Relaxed structures: Fm-3m PbF2(110) on P42/mnm TiO2(110)

3 cells of PbF2(110) on 4 of TiO2(110), with [001] along [001]; the film is strained by +3.8% and +0.4% in the plane and −2.2% along its normal. The learned potential PET-MAD placed the film on the substrate, for up to three pairs of terminations. DFT then relaxed up to 6 Å on each side of the interface, with the rest of the substrate held and the rest of the film rigid, and the same atoms of each slab alone.

The interface (54 F, 96 O, 27 Pb and 48 Ti atoms), relaxed in r2SCAN+rVV10:
225
Lattice="5.9148 0 0 0 12.9754 0 0 0 50.4" pbc="T T F"
O 0.01 6.484 6.837
O 2.968 6.484 6.837
O 0.01 12.972 6.837
O 2.968 12.972 6.837
Ti 1.497 0.003 7.898
Ti 4.454 0.003 7.898
Ti 1.497 6.491 7.898
Ti 4.454 6.491 7.898
O 1.484 2.026 7.964
O 4.441 2.026 7.964
O 1.485 4.46 7.97
O 4.442 4.46 7.97
O 1.484 8.514 7.964
O 4.441 8.514 7.964
O 1.485 10.948 7.97
O 4.442 10.948 7.97
Ti 0.004 3.245 8.292
Ti 2.961 3.245 8.292
Ti 0.004 9.732 8.292
Ti 2.961 9.732 8.292
O 0 0.003 9.375
O 2.958 0.003 9.375
O 0 6.491 9.375
O 2.958 6.491 9.375
O 0 3.242 10.089
O 2.957 3.242 10.089
O 0 9.73 10.089
O 2.957 9.73 10.089
Ti 0.012 -0.001 11.227
Ti 2.969 -0.001 11.227
Ti 0.012 6.487 11.227
Ti 2.969 6.487 11.227
O 1.478 1.298 11.336
O 4.436 1.298 11.336
O 1.478 5.187 11.335
O 4.435 5.187 11.335
O 1.478 7.786 11.336
O 4.436 7.786 11.336
O 1.478 11.675 11.335
O 4.435 11.675 11.335
Ti 1.478 3.243 11.447
Ti 4.436 3.243 11.447
Ti 1.478 9.731 11.447
Ti 4.436 9.731 11.447
O 0 3.244 12.623
O 2.957 3.244 12.623
O 0 9.732 12.623
O 2.957 9.732 12.623
O 0 0 13.327
O 2.957 0 13.327
O 0 6.488 13.327
O 2.957 6.488 13.327
Ti 1.479 0 14.597
Ti 4.436 0 14.597
O 1.479 1.974 14.597
O 4.436 1.974 14.597
Ti 0 3.244 14.597
Ti 2.957 3.244 14.597
O 1.479 4.514 14.597
O 4.436 4.514 14.597
Ti 1.479 6.488 14.597
Ti 4.436 6.488 14.597
O 1.479 8.462 14.597
O 4.436 8.462 14.597
Ti 0 9.732 14.597
Ti 2.957 9.732 14.597
O 1.479 11.001 14.597
O 4.436 11.001 14.597
O 0 0 15.867
O 2.957 0 15.867
O 0 6.488 15.867
O 2.957 6.488 15.867
O 0 3.244 16.571
O 2.957 3.244 16.571
O 0 9.732 16.571
O 2.957 9.732 16.571
Ti 0 0 17.841
Ti 2.957 0 17.841
O 1.479 1.27 17.841
O 4.436 1.27 17.841
Ti 1.479 3.244 17.841
Ti 4.436 3.244 17.841
O 1.479 5.218 17.841
O 4.436 5.218 17.841
Ti 0 6.488 17.841
Ti 2.957 6.488 17.841
O 1.479 7.758 17.841
O 4.436 7.758 17.841
Ti 1.479 9.732 17.841
Ti 4.436 9.732 17.841
O 1.479 11.705 17.841
O 4.436 11.705 17.841
O 0 3.244 19.111
O 2.957 3.244 19.111
O 0 9.732 19.111
O 2.957 9.732 19.111
O 0 0 19.815
O 2.957 0 19.815
O 0 6.488 19.815
O 2.957 6.488 19.815
Ti 4.431 6.505 21
O 4.436 8.437 21.049
Ti 1.467 0.01 21.078
O 1.474 1.981 21.088
O 4.443 1.982 21.085
Ti 5.908 3.242 21.111
Ti 2.968 3.252 21.117
O 1.483 4.538 21.08
O 4.436 4.535 21.073
Ti 1.412 6.489 21.069
O 1.477 8.438 21.06
Ti 2.956 9.723 21.124
Ti 5.914 9.744 21.102
O 1.478 10.999 21.093
O 4.435 11.001 21.087
Ti 4.436 12.968 21.079
O 2.958 6.513 22.328
O 0.003 -0.001 22.358
O 2.959 0.018 22.356
O 0.003 6.487 22.396
O 2.969 3.268 23.041
O 2.965 9.668 23.024
O 5.895 9.655 23.016
O 0 3.288 23.061
Ti 2.963 6.493 24.105
Ti 1.505 3.279 24.233
Ti 2.955 0.004 24.294
O 4.458 1.262 24.339
Ti 1.442 9.691 24.258
O 1.5 11.713 24.313
O 4.423 11.718 24.322
O 1.476 1.272 24.354
O 1.532 5.241 24.42
O 4.38 5.227 24.409
Ti 5.873 6.447 24.396
Ti 0.002 12.96 24.351
Ti 4.489 3.197 24.547
O 1.491 7.707 24.487
O 4.412 7.713 24.476
Ti 4.428 9.76 24.489
O 0.026 9.837 25.504
O 0.055 3.22 25.613
O 2.95 3.176 25.601
O 2.911 9.767 25.565
F 2.939 0.034 26.262
F 5.864 6.279 26.316
F 0.044 12.957 26.261
Pb 1.716 2.119 27.247
Pb 1.725 10.739 27.348
Pb 2.041 6.799 27.463
F 0.622 8.591 27.669
F 2.325 4.277 28.182
F 3.019 8.962 28.324
Pb 4.606 4.216 28.912
F 3.502 2.003 28.985
F 3.11 11.643 29.159
Pb 4.985 0.056 29.319
F 3.675 6.421 29.333
F 0.72 6.452 29.272
Pb 5.039 8.528 29.466
F 0.273 2.348 29.599
F 0.153 10.794 29.668
F 3.806 4.205 31.036
F 0.707 0.069 31.326
F 3.776 0.129 31.269
Pb 1.997 2.272 31.307
Pb 2.035 10.872 31.324
Pb 2.087 6.509 31.377
F 3.513 8.755 31.431
F 0.762 8.626 31.454
F 0.906 4.387 31.619
Pb 5.063 0.063 33.377
F 0.596 2.226 33.376
F 3.611 2.227 33.376
Pb 5.063 4.388 33.377
F 0.596 6.551 33.376
F 3.611 6.552 33.376
Pb 5.063 8.714 33.377
F 0.596 10.877 33.376
F 3.611 10.877 33.376
F 0.654 0.064 35.414
F 3.554 0.064 35.415
Pb 2.105 2.226 35.416
F 0.654 4.389 35.414
F 3.554 4.389 35.415
Pb 2.105 6.551 35.416
F 0.654 8.714 35.414
F 3.554 8.714 35.415
Pb 2.105 10.876 35.416
Pb 5.063 0.063 37.454
F 0.596 2.226 37.453
F 3.611 2.227 37.452
Pb 5.063 4.388 37.454
F 0.596 6.551 37.453
F 3.611 6.552 37.452
Pb 5.063 8.714 37.454
F 0.596 10.877 37.453
F 3.611 10.877 37.452
F 0.672 0.062 39.474
F 3.533 0.067 39.464
Pb 2.098 2.227 39.458
F 0.672 4.387 39.474
F 3.533 4.392 39.464
Pb 2.098 6.552 39.458
F 0.672 8.712 39.474
F 3.533 8.717 39.464
Pb 2.098 10.877 39.458
F 0.664 2.214 41.642
F 3.533 2.206 41.64
F 0.664 6.539 41.642
F 3.533 6.532 41.64
F 0.664 10.864 41.642
F 3.533 10.857 41.64
Pb 5.055 0.041 41.66
Pb 5.055 4.366 41.66
Pb 5.055 8.691 41.66
F 0.735 0.108 43.431
F 3.481 0.113 43.442
F 0.735 4.434 43.431
F 3.481 4.438 43.442
F 0.735 8.759 43.431
F 3.481 8.763 43.442
Pb 2.099 2.071 43.497
Pb 2.099 6.396 43.497
Pb 2.099 10.721 43.497

The strained slab of Fm-3m PbF2(110) alone (54 F and 27 Pb atoms), relaxed in r2SCAN+rVV10:
81
Lattice="5.9148 0 0 0 12.9754 0 0 0 30.24" pbc="T T F"
F 0.693 0.12 7.125
F 3.431 0.114 7.121
Pb 2.063 2.09 7.072
F 0.703 4.442 7.128
F 3.431 4.446 7.139
Pb 2.062 6.41 7.066
F 0.691 8.771 7.14
F 3.447 8.77 7.139
Pb 2.062 10.727 7.076
Pb 5.02 0.053 8.892
F 0.624 2.206 8.906
F 3.501 2.22 8.906
Pb 5.03 4.378 8.889
F 0.627 6.542 8.903
F 3.503 6.541 8.899
Pb 5.023 8.703 8.911
F 0.625 10.862 8.909
F 3.498 10.871 8.906
F 0.632 0.071 11.077
F 3.492 0.069 11.071
Pb 2.062 2.229 11.089
F 0.637 4.386 11.082
F 3.49 4.384 11.072
Pb 2.063 6.547 11.088
F 0.646 8.715 11.085
F 3.479 8.715 11.084
Pb 2.062 10.883 11.094
Pb 5.018 0.067 13.082
F 0.552 2.23 13.081
F 3.567 2.23 13.081
Pb 5.018 4.392 13.082
F 0.552 6.555 13.081
F 3.567 6.555 13.081
Pb 5.018 8.717 13.082
F 0.552 10.88 13.081
F 3.567 10.881 13.081
F 0.609 0.068 15.119
F 3.509 0.067 15.12
Pb 2.061 2.229 15.121
F 0.609 4.393 15.119
F 3.509 4.393 15.12
Pb 2.061 6.555 15.121
F 0.609 8.718 15.119
F 3.509 8.718 15.12
Pb 2.061 10.88 15.121
Pb 5.018 0.067 17.159
F 0.552 2.23 17.158
F 3.567 2.23 17.158
Pb 5.018 4.392 17.159
F 0.552 6.555 17.158
F 3.567 6.555 17.158
Pb 5.018 8.717 17.159
F 0.552 10.88 17.158
F 3.567 10.881 17.158
F 0.627 0.065 19.179
F 3.488 0.07 19.169
Pb 2.054 2.23 19.163
F 0.627 4.39 19.179
F 3.488 4.396 19.169
Pb 2.054 6.555 19.163
F 0.627 8.716 19.179
F 3.488 8.721 19.169
Pb 2.054 10.881 19.163
F 0.62 2.217 21.348
F 3.488 2.21 21.346
F 0.62 6.543 21.348
F 3.488 6.535 21.346
F 0.62 10.868 21.348
F 3.488 10.86 21.346
Pb 5.011 0.044 21.365
Pb 5.011 4.369 21.365
Pb 5.011 8.694 21.365
F 0.691 0.112 23.136
F 3.437 0.117 23.147
F 0.691 4.437 23.136
F 3.437 4.442 23.147
F 0.691 8.762 23.136
F 3.437 8.767 23.147
Pb 2.054 2.074 23.202
Pb 2.054 6.399 23.202
Pb 2.054 10.724 23.202
